Relaxed point defects in Zn2SiO4 (I-42d)

Each is one defect in a periodic cell, named by the atoms that it adds and removes. Nearby atoms may have rearranged, and its site needn't be the most stable one. Unless it was free, the lattice is the bulk crystal's, which may come from another functional.

N in place of one O atom (NO31Si8Zn16, charge +1, atomic moments summing to 1.6 μB), loosely relaxed in r2SCAN:
56
Lattice="0 7.0126 -6.4412 7.0126 0 -6.4412 -7.0126 0 -6.4412" pbc="T T T"
O 0.11 4.856 -16.788
O -2.143 6.892 -15.412
Zn -1.087 5.245 -15.289
O -0.107 1.366 -13.798
O 0.108 5.646 -13.779
Zn 1.762 4.606 -13.704
O -3.624 5.666 -13.587
O 3.393 5.664 -13.569
Si 0.002 0.01 -12.886
Si -0.002 6.997 -12.869
O 1.359 3.363 -12.223
O -1.363 3.603 -12.215
Zn 2.448 1.726 -12.082
Zn -2.443 5.248 -12.102
Zn 4.597 5.261 -12.079
O 5.657 6.905 -11.984
O -1.311 6.842 -11.894
Si -0.01 3.407 -11.346
O -3.377 2.162 -10.579
O 3.601 2.157 -10.569
O -3.612 4.868 -10.585
O 3.366 4.868 -10.593
Zn -1.763 1.058 -10.474
Zn -5.267 5.922 -10.474
O -0.11 2.123 -10.357
Zn 1.772 5.974 -10.448
N 0.144 4.855 -10.335
Si -3.494 3.52 -9.676
Si 3.476 3.516 -9.668
O 2.141 0.097 -8.967
Zn -5.922 1.778 -8.851
O -2.156 6.925 -8.945
Zn 1.092 1.736 -8.838
O 2.085 3.435 -8.791
O -2.128 3.658 -8.756
Zn -1.09 5.308 -8.848
O -4.826 3.395 -8.737
O 4.82 3.627 -8.744
Si -3.486 0.007 -8.051
Si 3.488 0.001 -8.045
O 0.109 5.666 -7.366
O -0.116 1.342 -7.331
Zn -1.734 2.439 -7.254
Zn 5.239 2.393 -7.289
Zn 1.753 4.597 -7.232
O -3.352 1.354 -7.13
O 3.578 1.366 -7.144
O 1.348 3.396 -5.747
O -1.355 3.622 -5.746
Zn 2.42 1.766 -5.622
O -5.654 0.107 -5.537
O 1.36 0.106 -5.514
Si -0.002 3.508 -4.825
Zn -1.763 1.108 -4.018
O -0.111 2.155 -3.911
O 2.171 0.14 -2.528

N in place of one O atom (NO31Si8Zn16, charge +3, atomic moments summing to 1.6 μB), loosely relaxed in r2SCAN:
56
Lattice="0 7.0126 -6.4412 7.0126 0 -6.4412 -7.0126 0 -6.4412" pbc="T T T"
O 0.212 4.796 -16.884
Zn -0.977 4.961 -15.431
O -1.904 6.946 -14.957
O 0.111 5.654 -13.954
O -0.012 1.394 -13.773
Zn 1.767 4.656 -13.684
O 3.388 5.749 -13.573
Si -0.694 7.001 -13.627
O -3.678 5.668 -13.535
Si 0.051 0.046 -12.849
O -1.424 3.533 -12.282
Zn 4.728 5.307 -12.21
O -1.528 6.895 -12.241
O 1.355 3.526 -12.12
Zn -2.487 5.171 -12.076
Zn 2.382 1.823 -12.034
O 5.701 6.98 -11.927
Si -0.082 3.387 -11.412
O 0.453 6.013 -10.831
O 3.638 2.117 -10.588
O -3.625 4.807 -10.571
O 3.73 4.863 -10.595
O -3.335 2.108 -10.459
N -0.205 4.995 -10.462
Zn -5.222 5.941 -10.485
Zn -1.701 1.044 -10.358
O -0.125 2.199 -10.336
Zn 2.235 5.808 -10.108
Si 3.597 3.471 -9.717
Si -3.505 3.508 -9.594
O 2.104 0.155 -9.004
O 2.123 3.621 -8.971
O -2.186 7.008 -9.005
Zn -5.911 1.778 -8.89
Zn 1.174 1.861 -8.884
O -4.85 3.406 -8.689
O 4.865 3.515 -8.712
O -2.127 3.673 -8.729
Zn -1.258 5.36 -8.678
Si 3.449 0.06 -8.105
Si -3.483 0.077 -7.837
O -0.073 1.448 -7.412
O 0.093 5.717 -7.363
Zn 5.296 2.258 -7.335
Zn 1.715 4.634 -7.299
O 3.539 1.411 -7.184
Zn -1.755 2.54 -7.22
O -3.391 1.48 -7.052
O 1.385 3.375 -5.878
Zn 2.723 2.091 -5.651
O -1.308 3.634 -5.749
O -5.608 0.138 -5.52
Si 0.072 3.445 -4.908
Zn -1.712 1.052 -4.193
O -0.02 2.06 -4.031
O 2.335 0.218 -2.49

N in place of one O atom (NO31Si8Zn16, charge +2, atomic moments summing to 0.8 μB), loosely relaxed in r2SCAN:
56
Lattice="0 7.0126 -6.4412 7.0126 0 -6.4412 -7.0126 0 -6.4412" pbc="T T T"
O 0.133 4.813 -16.787
O -2.112 6.895 -15.406
Zn -1.097 5.223 -15.33
O -0.111 1.37 -13.846
O 0.177 5.579 -13.849
Zn 1.839 4.541 -13.683
O -3.597 5.648 -13.591
O 3.43 5.659 -13.622
Si 0.215 6.87 -12.886
O -1.426 3.541 -12.276
Zn 2.395 1.743 -12.087
O 1.322 3.426 -12.146
Zn -2.586 5.077 -12.113
Zn 4.597 5.302 -12.076
O 5.653 6.948 -11.989
O -0.829 6.148 -11.558
Si -0.098 3.498 -11.367
N -0.097 5.252 -10.698
O -3.36 2.173 -10.572
O 3.535 2.179 -10.579
O 3.372 4.899 -10.6
Zn -1.734 1.089 -10.461
O -3.653 4.869 -10.534
Zn -5.302 5.955 -10.452
Zn 1.8 5.999 -10.409
O -0.175 2.319 -10.258
Si 3.425 3.549 -9.689
Si -3.49 3.507 -9.642
O -2.224 6.945 -9.021
O 2.057 0.134 -8.934
Zn -5.902 1.758 -8.879
Zn 1.026 1.786 -8.78
O 2.032 3.493 -8.818
O 4.815 3.582 -8.807
Zn -1.16 5.327 -8.822
O -4.802 3.334 -8.694
O -2.115 3.658 -8.744
Si 3.444 0.015 -8.069
Si -3.45 0.007 -8.038
O 0.087 5.693 -7.408
Zn 5.229 2.359 -7.325
Zn 1.729 4.644 -7.257
O -0.213 1.222 -7.182
O 3.563 1.389 -7.197
Zn -1.759 2.455 -7.219
O -3.308 1.298 -7.042
Si 6.999 0.028 -6.47
O 1.358 3.399 -5.803
O -1.356 3.647 -5.744
O 1.549 0.075 -5.574
Zn 2.48 1.811 -5.634
O -5.685 0.12 -5.539
Si 0.018 3.506 -4.873
O -0.061 2.096 -4.006
Zn -1.781 1.376 -3.737
O 2.196 0.138 -2.483

N in place of one O atom (NO63Si16Zn32, charge -1), loosely relaxed in r2SCAN:
112
Lattice="7.0126 -7.0126 6.4412 7.0126 7.0126 6.4412 -7.0126 -7.0126 6.4412" pbc="T T T"
Zn 1.762 -1.091 2.432
O 0.111 -2.149 2.537
Si -3.5 -3.507 3.228
O 2.161 0.087 3.946
Zn -1.078 -1.755 4.044
O 2.169 -3.61 4.141
O -2.147 -3.396 4.144
Si 3.519 -0.01 4.863
O -0.097 -5.658 5.54
O 0.135 -1.36 5.537
Zn -1.749 -4.605 5.638
Zn 5.265 -4.641 5.604
Zn 5.267 2.408 5.634
O 3.606 -5.676 5.742
Zn 1.809 -2.399 5.655
O 3.611 1.365 5.744
O -3.397 -5.658 5.757
O 3.453 -1.353 5.795
Si 0.015 -0.003 6.445
Si 0.003 -7.008 6.464
O 1.362 -3.613 7.13
O 5.632 -3.503 7.101
O -1.349 -3.389 7.128
O 5.665 3.607 7.145
Zn -4.613 -5.273 7.25
O 5.658 -7.14 7.349
O -5.656 -6.94 7.349
Zn 2.434 -5.252 7.256
Zn 4.748 -1.768 7.324
O 5.63 -0.006 7.278
Zn 2.428 1.758 7.252
O -1.354 -7.106 7.379
O 1.363 -6.893 7.374
O 1.364 0.109 7.365
Si 0.006 -3.502 8.039
Si 7.003 -3.494 8.041
Si 7.017 3.508 8.064
O -3.605 -9.165 8.743
O 3.409 -9.168 8.749
O -3.402 -4.859 8.744
O 3.42 -2.162 8.748
Zn 5.27 -5.917 8.846
O 3.612 -4.871 8.775
O 3.624 2.151 8.759
Zn 1.761 -8.108 8.86
Zn -1.76 -5.913 8.875
O 6.926 -4.905 8.93
N 7.033 -2.068 8.876
Zn 1.784 -1.103 8.854
Zn 8.663 -1.127 8.874
Zn 5.277 1.067 8.87
O 0.114 -9.167 8.978
O -0.107 -4.856 8.951
O 0.117 -2.147 8.952
O 6.91 2.162 8.986
Si 3.514 -3.505 9.679
O 9.173 0.109 10.348
O -2.15 -7.119 10.369
O 4.872 -7.128 10.354
O 2.168 -6.904 10.352
Zn 1.102 -5.258 10.446
Zn 8.101 -5.261 10.44
Zn 5.985 -1.759 10.401
O 4.867 -0.093 10.388
O 2.159 0.098 10.363
Zn -1.088 -8.767 10.488
Zn -1.086 -1.761 10.457
Zn 8.118 1.745 10.472
O 2.158 -10.619 10.578
O -2.138 -10.421 10.559
O 2.135 -3.604 10.566
O 9.193 -3.645 10.604
O -2.137 -3.408 10.565
O 4.83 -3.396 10.629
Si 3.518 -7.016 11.27
Si 3.512 -0.002 11.284
Si 10.516 -0.013 11.261
O -0.107 -12.724 11.94
O -0.088 -5.636 11.935
O 0.116 -8.346 11.964
O 6.92 -5.665 11.969
O 0.101 -1.389 11.969
O 7.099 -1.361 12.027
Zn 1.748 -9.429 12.11
Zn 5.28 -4.597 12.08
Zn 1.761 -2.422 12.079
Zn 8.739 -2.415 12.051
O 3.408 -8.372 12.18
O 3.632 -5.665 12.183
O 10.406 -1.369 12.175
O 3.392 -1.348 12.207
Si 0.018 -6.984 12.875
Si 0.002 -0.029 12.878
O 1.329 -10.694 13.516
O 1.361 -3.604 13.594
O 8.371 -3.612 13.588
O 5.66 -3.413 13.603
Zn 4.579 -8.763 13.704
Zn 2.429 -5.25 13.679
Zn 4.613 -1.753 13.68
Zn 11.607 -1.764 13.679
O 5.667 -7.126 13.793
O 1.377 -6.862 13.767
Si 7.02 -3.51 14.506
O 3.395 -9.158 15.201
O 3.624 -4.859 15.185
Zn 5.264 -5.926 15.293
O 6.918 -4.869 15.416
Si 3.507 -10.515 16.102
Si 3.517 -3.506 16.097
O 4.865 -7.126 16.796
Zn 8.121 -5.26 16.921

N in place of one O atom (NO63Si16Zn32, atomic moments summing to 0.7 μB), relaxed in r2SCAN:
112
Lattice="7.0126 -7.0126 6.4412 7.0126 7.0126 6.4412 -7.0126 -7.0126 6.4412" pbc="T T T"
Zn 1.753 -1.093 2.413
O 0.107 -2.153 2.525
O 2.157 0.108 3.916
Zn -1.089 -1.755 4.028
O 2.156 -3.612 4.133
O -2.147 -3.401 4.13
Si 3.509 -0.001 4.832
O -0.106 -5.659 5.531
O 0.112 -1.353 5.526
Zn -1.75 -4.597 5.631
Zn 5.259 -4.608 5.609
Zn 1.755 -2.419 5.634
Zn 5.258 2.423 5.628
O -3.396 -5.656 5.741
O 3.616 1.354 5.748
O 3.617 -5.659 5.754
O 3.401 -1.353 5.75
Si 0.005 0.002 6.438
Si -0.003 -7.009 6.453
O 1.356 -3.614 7.139
O -1.353 -3.399 7.134
O 5.661 -3.402 7.104
O 5.659 3.611 7.135
Zn -4.585 -5.283 7.241
Zn 2.421 -5.258 7.256
Zn 4.591 -1.76 7.252
Zn 2.416 1.755 7.25
O -1.36 -7.109 7.365
O 5.657 -7.124 7.352
O -5.662 -6.916 7.351
O 1.355 -6.899 7.362
O 5.702 -0.144 7.389
O 1.359 0.108 7.353
Si 7.018 -3.545 8
Si 0 -3.505 8.05
Si 7.013 3.505 8.051
O -3.612 -9.16 8.746
O 3.403 -9.165 8.744
O 3.624 2.149 8.741
O -3.408 -4.856 8.75
O 3.622 -4.855 8.753
O 3.399 -2.153 8.752
Zn 1.758 -8.103 8.854
Zn -1.76 -5.915 8.862
Zn 5.256 -5.928 8.851
O 6.913 -4.873 8.949
Zn 1.753 -1.09 8.854
Zn 8.761 -1.069 8.85
Zn 5.266 1.086 8.861
O 0.112 -9.163 8.967
O -0.112 -4.856 8.97
O 0.104 -2.149 8.962
N 7.14 -2.125 8.993
O 6.91 2.151 8.965
Si -3.504 -10.514 9.658
Si 3.507 -3.504 9.674
Si 3.513 3.504 9.655
O -2.149 -7.119 10.362
O 4.865 -7.121 10.353
O 2.155 -6.902 10.356
Zn 5.925 -1.734 10.449
O 4.853 -0.1 10.366
O 2.147 0.105 10.358
O 9.18 0.123 10.355
Zn -1.083 -8.763 10.471
Zn 1.087 -5.26 10.471
Zn 8.105 -5.261 10.465
O 9.134 -3.589 10.546
Zn -1.094 -1.755 10.463
Zn 8.105 1.753 10.472
O 2.157 -10.629 10.563
O -2.149 -10.404 10.57
O 2.142 -3.612 10.572
O -2.172 -3.393 10.576
O 4.842 -3.389 10.606
Si 3.511 -7.011 11.268
Si 3.5 0.001 11.274
Si 10.524 0.003 11.274
O -0.112 -12.683 11.961
O 0.122 -8.367 11.966
O -0.119 -5.663 11.968
O 6.912 -5.657 11.964
O 0.101 -1.364 11.966
O 7.1 -1.359 11.998
Zn 1.765 -9.434 12.066
Zn 5.267 -4.592 12.079
Zn 1.753 -2.414 12.073
Zn 8.752 -2.404 12.075
O 3.406 -8.369 12.176
O 3.622 -5.657 12.18
O 10.407 -1.355 12.183
O 3.393 -1.349 12.193
Si 0.02 -7.014 12.881
Si -0.003 -0.009 12.877
O 1.352 -10.677 13.523
O 1.355 -3.608 13.578
O 8.368 -3.613 13.576
O 5.657 -3.401 13.588
Zn 4.602 -8.761 13.681
Zn 2.432 -5.24 13.68
Zn 4.602 -1.75 13.685
Zn 11.608 -1.756 13.683
O 5.663 -7.116 13.792
O 1.387 -6.885 13.769
Si 7.015 -3.505 14.494
O 3.406 -9.152 15.177
O 3.622 -4.855 15.187
Zn 5.262 -5.922 15.294
O 6.91 -4.861 15.407
Si 3.495 -10.504 16.09
O 4.866 -7.116 16.801
Zn 8.104 -5.258 16.911

Al in place of one Si atom (AlO64Si15Zn32, charge -1), relaxed in r2SCAN:
112
Lattice="7.0126 -7.0126 6.4412 7.0126 7.0126 6.4412 -7.0126 -7.0126 6.4412" pbc="T T T"
Al 0 0 0
Zn 1.764 -1.079 2.41
O 0.122 -2.17 2.543
Si 3.512 -3.505 3.227
Zn -1.09 -1.738 4.009
O 2.154 0.1 3.953
O 2.154 -3.615 4.135
O -2.151 -3.39 4.126
Si 3.512 0.002 4.85
O -0.106 -5.66 5.531
O 0.105 -1.355 5.528
Zn -1.754 -4.597 5.62
Zn 5.278 -4.614 5.638
Zn 1.754 -2.413 5.629
Zn 5.268 2.434 5.641
O -3.387 -5.652 5.731
O 3.592 -5.645 5.712
O 3.402 -1.354 5.761
O 3.626 1.358 5.761
Si 0 -7.012 6.446
Si 0 0 6.442
O 1.357 -3.626 7.121
O -1.355 -3.403 7.121
Zn -4.613 -5.279 7.244
Zn 2.435 -5.268 7.242
O 5.652 -3.387 7.151
O 5.645 3.593 7.17
Zn 4.597 -1.754 7.262
Zn 2.414 1.755 7.254
O -1.354 -7.119 7.36
O 5.551 -7.104 7.396
O -5.551 -6.921 7.395
O 1.354 -6.905 7.36
O 5.66 -0.106 7.351
O 1.355 0.105 7.356
Si 0.002 -3.513 8.033
Si 7.008 -3.501 8.058
Si 7.016 3.501 8.059
O 3.392 -9.167 8.739
O -3.392 -4.858 8.739
O 3.615 2.155 8.747
O -3.601 -9.168 8.755
O 3.601 -4.857 8.756
O 3.39 -2.151 8.756
Zn 1.759 -8.105 8.856
Zn -1.759 -5.92 8.857
Zn 5.249 -5.934 8.852
O 0.1 -2.154 8.929
Zn 1.738 -1.091 8.874
Zn 8.764 -1.096 8.851
Zn 5.261 1.096 8.851
O 0.104 -9.163 8.956
O -0.105 -4.862 8.957
O 6.89 -4.843 8.984
O 7.112 -2.141 8.973
O 6.912 2.141 8.974
Si 3.505 -10.513 9.656
Si -3.505 -3.512 9.656
Si 3.501 -3.507 9.668
O 2.17 0.122 10.339
O 9.153 0.1 10.35
O -2.151 -7.117 10.367
O 4.858 -7.113 10.394
O 2.15 -6.909 10.367
O 4.872 -0.1 10.35
Zn -1.092 -8.771 10.467
Zn 1.092 -5.254 10.467
Zn 8.103 -5.274 10.45
Zn -1.079 -1.764 10.472
Zn 5.917 -1.751 10.473
Zn 8.109 1.751 10.473
O 2.155 -10.614 10.568
O -2.155 -10.404 10.585
O 2.155 -3.621 10.585
O 9.163 -3.622 10.567
O -2.156 -3.411 10.569
O 4.858 -3.397 10.577
Si 3.5 -7.015 11.291
Si 3.511 0.004 11.265
Si 10.513 -0.004 11.265
O -0.092 -12.564 11.927
O 0.092 -1.462 11.927
O 0.107 -8.366 11.964
O -0.107 -5.659 11.964
O 6.908 -5.658 11.969
O 7.119 -1.353 11.973
Zn 1.744 -9.447 12.082
Zn 5.258 -4.6 12.07
Zn 1.734 -2.399 12.08
Zn 8.767 -2.416 12.062
O 3.386 -8.37 12.203
O 3.609 -5.658 12.202
O 3.419 -1.367 12.154
O 10.399 -1.36 12.172
Si 0 -7.012 12.878
O 1.367 -10.606 13.611
O 1.36 -3.626 13.593
O 8.367 -3.61 13.563
O 5.655 -3.387 13.562
Zn 4.599 -8.767 13.695
Zn 2.416 -5.258 13.703
Zn 4.578 -1.744 13.683
Zn 11.626 -1.734 13.686
O 5.658 -7.117 13.796
O 1.352 -6.906 13.793
Si 7.01 -3.5 14.474
O 3.398 -9.167 15.188
O 3.623 -4.862 15.198
Zn 5.274 -5.922 15.315
O 6.912 -4.858 15.371
O 4.843 -7.135 16.781
Zn 8.092 -5.249 16.913

Al in place of one Si atom (AlO64Si15Zn32, atomic moments summing to 0.9 μB), relaxed in r2SCAN:
112
Lattice="7.0126 -7.0126 6.4412 7.0126 7.0126 6.4412 -7.0126 -7.0126 6.4412" pbc="T T T"
Zn 1.775 -1.092 2.43
O 0.114 -2.147 2.526
Si 3.501 3.496 3.218
O 2.155 0.103 3.943
Zn -1.087 -1.742 4.021
O 2.158 -3.617 4.135
O -2.144 -3.391 4.127
Si 3.513 0.004 4.844
O -0.104 -5.66 5.519
O 0.109 -1.356 5.529
Zn -1.748 -4.595 5.622
Zn 5.267 -4.586 5.622
Zn 1.756 -2.415 5.633
Zn 5.265 2.424 5.638
O 3.624 -5.675 5.744
O -3.392 -5.648 5.732
O 3.404 -1.355 5.752
O 3.624 1.359 5.757
Si 0 0 6.442
Si 7.012 0 6.445
O 1.359 -3.627 7.123
O -1.353 -3.405 7.128
O 5.65 -3.398 7.143
O 5.662 3.613 7.144
Zn -4.586 -5.262 7.248
Zn 2.425 -5.268 7.24
Zn 2.414 1.757 7.249
O -1.356 -7.119 7.347
O 1.355 -6.909 7.347
Zn 4.596 -1.751 7.255
O 5.571 -7.128 7.423
O -5.572 -6.9 7.421
O 5.659 -0.106 7.36
O 1.355 0.109 7.354
Si 0.004 -3.516 8.037
Si 7.007 -3.512 8.054
Si 7.017 3.51 8.056
O -3.608 -9.169 8.747
O 3.393 -9.163 8.745
O -3.394 -4.864 8.745
O 3.607 -4.858 8.748
O 3.616 2.159 8.747
O 3.394 -2.148 8.751
Zn 1.753 -8.102 8.855
Zn -1.755 -5.926 8.854
Zn 5.237 -5.923 8.872
O 0.108 -2.158 8.941
Zn 1.746 -1.086 8.861
Zn 8.766 -1.096 8.858
Zn 5.26 1.094 8.858
O 0.102 -9.16 8.956
O -0.104 -4.867 8.955
O 6.898 -4.869 8.964
O 7.118 -2.152 8.963
O 6.907 2.151 8.966
Si 3.511 -10.511 9.66
Si 3.502 -3.505 9.66
O -2.148 -7.117 10.366
O 4.857 -7.117 10.385
O 2.146 -6.91 10.366
O 4.861 -0.108 10.355
O 2.147 0.122 10.354
O 9.165 0.106 10.357
Zn -1.089 -8.765 10.466
Zn 1.087 -5.261 10.466
Zn 8.098 -5.272 10.46
Zn -1.091 -1.784 10.452
Zn 5.918 -1.753 10.46
Zn 8.107 1.75 10.462
O 2.158 -10.616 10.57
O -2.155 -10.404 10.574
O 2.154 -3.623 10.573
O 9.156 -3.623 10.567
O -2.159 -3.411 10.569
O 4.855 -3.398 10.576
Si 3.497 -7.017 11.285
Si 3.503 0.009 11.264
Si 10.524 -0.014 11.265
O -0.109 -12.582 11.904
O 0.11 -1.447 11.904
O 0.105 -8.369 11.973
O -0.106 -5.657 11.973
O 6.903 -5.659 11.969
O 7.117 -1.355 11.96
Zn 1.747 -9.437 12.078
Zn 5.256 -4.6 12.073
Zn 1.747 -2.43 12.065
Zn 8.76 -2.42 12.063
O 3.388 -8.372 12.198
O 3.607 -5.658 12.193
O 10.406 -1.37 12.173
O 3.39 -1.342 12.184
Al -0.001 -0.002 12.88
Si 7.012 -0.001 12.876
O 1.348 -10.629 13.581
O 1.362 -3.617 13.587
O 8.365 -3.609 13.57
O 5.653 -3.389 13.566
Zn 4.598 -8.771 13.689
Zn 2.415 -5.263 13.696
Zn 11.597 -1.753 13.69
Zn 4.587 -1.748 13.68
O 5.657 -7.123 13.795
O 1.353 -6.907 13.802
Si 7.008 -3.499 14.479
O 3.397 -9.173 15.187
O 3.618 -4.867 15.193
Zn 5.266 -5.929 15.302
O 6.904 -4.857 15.384
Si 3.51 -3.509 16.1
O 4.866 -7.136 16.796
Zn 8.104 -5.232 16.893

Sb in place of one Si atom (O32SbSi7Zn16, charge -1), loosely relaxed in r2SCAN:
56
Lattice="0 7.0126 -6.4412 7.0126 0 -6.4412 -7.0126 0 -6.4412" pbc="T T T"
O 0.115 4.869 -16.739
O -2.02 6.934 -15.275
Zn -1.081 5.232 -15.229
Si 3.474 6.972 -14.455
O -0.114 1.332 -13.852
O 0.101 5.663 -13.724
Zn 1.732 4.601 -13.645
O 3.375 5.618 -13.552
O -3.603 5.683 -13.579
Si 0.01 7.011 -12.797
O 1.325 3.313 -12.252
O -1.416 3.511 -12.291
Zn 2.453 1.75 -12.056
Zn -2.366 5.224 -12.104
O -1.388 6.933 -11.952
Zn 4.452 5.304 -11.93
Si -0.053 3.441 -11.391
O -0.053 4.876 -10.658
O -3.412 2.25 -10.589
O 3.683 2.15 -10.592
O 3.265 4.83 -10.484
O -3.526 4.906 -10.537
Zn -5.211 5.878 -10.435
Zn -1.814 1.168 -10.326
O -0.137 2.183 -10.345
Zn 1.59 5.906 -10.169
Si -3.506 3.545 -9.631
Si 3.502 3.458 -9.638
Zn -1.1 5.184 -9.021
O 2.122 0.042 -8.925
Zn 1.046 1.668 -8.874
O -2.164 6.877 -8.908
Zn -5.892 1.774 -8.829
O -4.875 3.464 -8.75
O 2.187 3.226 -8.72
O -2.16 3.593 -8.698
O 4.857 3.602 -8.734
O 0.633 5.626 -8.298
Si -3.422 0.053 -8.004
O -0.055 1.367 -7.27
Zn 5.215 2.282 -7.286
Zn 1.824 4.478 -7.284
O 3.519 1.338 -7.15
Zn -1.699 2.445 -7.169
O -3.32 1.387 -7.065
Sb -0.093 6.604 -6.484
O 1.355 3.422 -5.714
O -1.364 3.688 -5.699
Zn 2.408 1.697 -5.569
O -5.54 0.136 -5.394
O 1.33 0.082 -5.398
O 5.247 0.051 -5.394
Si -0.004 3.534 -4.798
Zn -1.725 1.062 -3.965
O -0.105 2.171 -3.903
O 2.395 0.335 -2.614

Sb in place of one Si atom (O64SbSi15Zn32, charge +1), relaxed in r2SCAN:
112
Lattice="7.0126 -7.0126 6.4412 7.0126 7.0126 6.4412 -7.0126 -7.0126 6.4412" pbc="T T T"
O 0.099 -2.084 2.467
Zn 1.81 -1.14 2.539
Si 3.501 3.495 3.24
Zn -1.081 -1.741 4.025
O 2.158 0.112 3.968
O 2.151 -3.584 4.102
O -2.135 -3.382 4.124
Si 3.523 0.009 4.865
O -0.088 -5.664 5.504
O 0.118 -1.353 5.524
Zn -1.722 -4.602 5.594
Zn 1.77 -2.409 5.637
Zn 5.286 2.393 5.648
O 3.605 -5.655 5.732
O -3.384 -5.644 5.705
Zn 5.147 -4.475 5.66
O 3.419 -1.355 5.764
O 3.627 1.361 5.775
Si -0.001 0 6.442
Si 7.011 0 6.455
O 1.358 -3.633 7.102
O -1.358 -3.424 7.115
O 5.654 3.606 7.148
Zn 2.392 -5.289 7.232
Zn -4.483 -5.151 7.222
O 5.643 -3.379 7.178
Zn 2.405 1.775 7.24
O -1.357 -7.096 7.337
O 1.352 -6.93 7.339
Zn 4.597 -1.719 7.284
O 5.661 -0.086 7.374
O 1.351 0.122 7.361
O 5.435 -7.135 7.452
O -5.439 -6.89 7.452
Si 0.006 -3.528 8.013
Si 7.011 -3.519 8.063
Si 7.011 3.519 8.061
O -3.585 -9.177 8.716
O 3.582 -4.848 8.716
O 3.372 -9.161 8.768
O -3.375 -4.863 8.768
O 3.38 -2.134 8.756
O 3.58 2.155 8.777
O 0.092 -9.158 8.949
Zn 1.733 -8.097 8.864
Zn -1.737 -5.929 8.862
O -0.097 -4.867 8.949
O 6.91 -4.928 8.909
O 0.109 -2.162 8.908
Zn 1.739 -1.081 8.859
Zn 8.769 -1.117 8.86
Zn 5.251 1.118 8.86
Zn 5.199 -5.872 8.98
O 7.126 -2.185 8.997
O 6.894 2.187 8.997
Si 3.493 -3.504 9.639
Si 3.509 -10.506 9.682
Zn -1.146 -1.817 10.335
O 4.819 -0.115 10.323
O 9.201 0.117 10.323
O -2.149 -7.106 10.372
O 4.851 -7.124 10.41
O 2.146 -6.918 10.371
O 2.077 0.101 10.417
Zn -1.086 -8.745 10.456
Zn 1.082 -5.279 10.456
Zn 8.091 -5.27 10.466
O 4.858 -3.428 10.543
Zn 5.891 -1.755 10.46
Zn 8.128 1.757 10.46
O 2.165 -10.592 10.606
O -2.151 -10.382 10.553
O 2.148 -3.641 10.552
O 9.144 -3.629 10.563
O -2.168 -3.433 10.605
Si 3.486 -7.02 11.306
Si 3.488 0.001 11.261
Si 10.532 0.001 11.26
O -0.123 -12.442 11.866
O 0.121 -1.581 11.863
O 7.096 -1.348 11.944
O 0.082 -8.366 11.982
O -0.084 -5.659 11.982
O 6.892 -5.66 11.965
Zn 8.729 -2.409 12.034
Zn 1.724 -9.406 12.091
Zn 5.24 -4.604 12.077
Zn 1.861 -2.536 12.099
O 10.391 -1.368 12.145
O 3.381 -8.372 12.217
O 3.59 -5.656 12.205
O 3.404 -1.357 12.172
Si 7.01 0 12.866
O 5.65 -3.381 13.543
O 1.356 -10.616 13.592
O 1.368 -3.631 13.619
O 8.366 -3.588 13.556
Zn 4.603 -8.785 13.682
Zn 2.411 -5.293 13.727
Zn 11.49 -1.863 13.662
Zn 4.615 -1.726 13.672
O 5.659 -7.133 13.801
O 1.347 -6.926 13.817
Si 7.002 -3.485 14.454
O 3.429 -9.164 15.219
O 3.63 -4.878 15.198
Zn 5.27 -5.932 15.299
O 6.899 -4.85 15.351
Si 3.516 -3.508 16.081
Zn 8.154 -5.196 16.778
O 4.932 -7.113 16.859
Sb 7.012 -7.012 19.316
